Relaxed structures from a DFT study of Mn on W's site in W (Im-3m)

They can include metastable forms and reference structures, such as a clean host or a free molecule. Learned potentials proposed many of the starting structures, and made any amorphous part.

A periodic cell (MnW127, net moment 2.3 μB), relaxed in PBEsol:
128
Lattice="0 12.6175 0 12.6175 0 0 0 0 -12.6175" pbc="T T T"
W 0 0 -12.593
W 3.149 0 -12.614
W 9.469 0 -12.614
W 0 3.149 -12.614
W 0.001 9.469 -12.614
W 1.569 1.569 -11.034
W 4.73 1.576 -11.041
W 7.889 1.576 -11.041
W 11.049 1.569 -11.034
W 1.576 4.729 -11.04
W 4.731 4.731 -11.041
W 7.888 4.731 -11.041
W 11.043 4.73 -11.041
W 1.576 7.888 -11.041
W 4.731 7.888 -11.041
W 7.888 7.888 -11.041
W 11.042 7.889 -11.041
W 1.569 11.05 -11.034
W 4.73 11.043 -11.041
W 7.889 11.042 -11.041
W 11.05 11.049 -11.034
Mn 0 -0.001 -9.465
W 3.129 0 -9.465
W 6.309 0 -9.465
W 9.491 0 -9.465
W 0.001 3.129 -9.465
W 3.15 3.149 -9.465
W 9.469 3.149 -9.465
W 6.309 3.153 -9.465
W 0 6.309 -9.465
W 3.153 6.309 -9.465
W 6.309 6.309 -9.465
W 9.465 6.309 -9.465
W 0.001 9.49 -9.465
W 3.149 9.469 -9.465
W 6.309 9.465 -9.465
W 9.469 9.469 -9.465
W 1.569 1.569 -7.896
W 4.73 1.576 -7.889
W 7.889 1.576 -7.889
W 11.049 1.569 -7.896
W 1.576 4.73 -7.89
W 4.731 4.731 -7.889
W 7.888 4.731 -7.889
W 11.042 4.73 -7.889
W 1.577 7.889 -7.889
W 4.731 7.888 -7.889
W 7.888 7.888 -7.888
W 11.043 7.888 -7.889
W 1.569 11.049 -7.896
W 4.73 11.042 -7.889
W 7.889 11.042 -7.889
W 11.049 11.049 -7.896
W 0.001 0.001 -6.337
W 3.15 0 -6.316
W 6.309 0 -6.312
W 9.469 0 -6.316
W 0.001 3.149 -6.316
W 3.154 3.153 -6.312
W 6.309 3.154 -6.311
W 9.465 3.154 -6.312
W 0 6.309 -6.312
W 3.154 6.309 -6.311
W 6.309 6.309 -6.309
W 9.464 6.309 -6.311
W 0.001 9.468 -6.316
W 3.154 9.465 -6.312
W 6.309 9.464 -6.311
W 9.465 9.465 -6.312
W 1.576 1.576 -4.736
W 4.731 1.577 -4.735
W 7.888 1.577 -4.735
W 11.042 1.576 -4.736
W 1.577 4.731 -4.735
W 4.732 4.731 -4.734
W 7.887 4.731 -4.734
W 11.042 4.731 -4.734
W 1.577 7.888 -4.734
W 4.731 7.887 -4.734
W 7.887 7.887 -4.734
W 11.042 7.888 -4.735
W 1.577 11.042 -4.736
W 4.731 11.042 -4.734
W 7.888 11.042 -4.735
W 11.043 11.043 -4.736
W 0.001 0 -3.156
W 3.153 0 -3.157
W 6.309 0 -3.156
W 9.465 0 -3.156
W 0.001 3.153 -3.156
W 3.154 3.154 -3.156
W 6.309 3.156 -3.156
W 9.464 3.154 -3.156
W 0.001 6.309 -3.156
W 3.156 6.309 -3.156
W 6.309 6.309 -3.156
W 9.462 6.309 -3.156
W 0 9.465 -3.157
W 3.154 9.464 -3.156
W 6.309 9.462 -3.156
W 9.464 9.464 -3.156
W 1.577 1.576 -1.577
W 4.731 1.577 -1.578
W 7.888 1.577 -1.578
W 11.043 1.576 -1.577
W 1.577 4.731 -1.578
W 4.731 4.731 -1.578
W 7.887 4.731 -1.578
W 11.041 4.731 -1.578
W 1.577 7.888 -1.578
W 4.732 7.887 -1.578
W 7.888 7.887 -1.578
W 11.042 7.888 -1.578
W 1.576 11.042 -1.577
W 4.731 11.042 -1.578
W 7.888 11.042 -1.578
W 11.043 11.042 -1.577
W 6.309 0 0
W 3.153 3.153 0
W 6.309 3.154 -0.001
W 9.465 3.153 0
W 0.001 6.309 0
W 3.154 6.309 -0.002
W 6.309 6.309 -0.003
W 9.464 6.309 -0.001
W 3.154 9.465 -0.001
W 6.309 9.464 -0.002
W 9.465 9.465 -0.001
